Relaxed surfaces of Cs3Hf3TaGe3O16 (R3m)

Miller indices refer to the conventional cell with roughly a = 11.7 Å, c = 14.4 Å. A slab's termination, or an adsorbate's site, needn't be the most stable one. Unless it was free, the lattice is the bulk crystal's, which may come from another functional.

A (11-20) slab (6 Cs, 6 Ge, 6 Hf, 32 O and 2 Ta atoms), relaxed in r2SCAN with the first 34 atoms held:
52
Lattice="8.2153 0 0 0.1883 11.6831 0 0 0 30.6459" pbc="T T F"
O 0.924 1.285 12.435
O 5.025 1.466 12.435
Hf 7.05 1.636 12.435
Cs 8.297 5.809 12.435
Ta 7.255 10.086 12.435
O 5.305 10.222 12.435
O 1.053 10.282 12.435
Ge 4.291 11.67 12.435
O 7.417 11.613 13.751
O 7.329 8.766 13.875
O 3.35 11.6 13.903
O 7.16 2.95 13.966
Hf 1.338 11.654 14.082
O 1.1 4.289 15.226
O 1.103 7.306 15.212
Cs 4.132 2.896 15.316
Ge 8.253 2.911 15.326
Cs 4.226 8.737 15.33
Ge 8.347 8.753 15.32
O 1.009 1.465 15.434
O 1.194 10.131 15.42
Hf 1.244 5.812 16.564
O 3.256 5.758 16.743
O 7.254 8.791 16.68
O 7.235 2.925 16.771
O 7.323 5.772 16.895
Ta 7.161 4.245 18.211
O 0.958 4.44 18.211
O 5.211 4.381 18.211
Ge 4.197 5.829 18.211
O 1.018 7.127 18.211
O 5.119 7.308 18.211
Hf 7.144 7.478 18.211
Cs 8.391 11.651 18.211
O 7.311 8.231 8.367
Cs 4.681 8.841 9.191
O 1.186 9.978 9.532
Ge 0.258 8.354 9.571
O 1.266 7.191 10.291
Hf 1.347 11.367 10.816
O 3.313 11.603 10.995
O 7.276 0.07 11.098
O 7.354 8.872 11.067
O 7.37 5.912 19.548
O 7.26 3.031 19.579
O 3.219 5.761 19.651
Hf 1.253 5.526 19.83
O 1.172 1.349 20.355
Ge 0.164 2.513 21.075
O 1.091 4.136 21.114
Cs 4.587 2.999 21.455
O 7.216 2.389 22.279
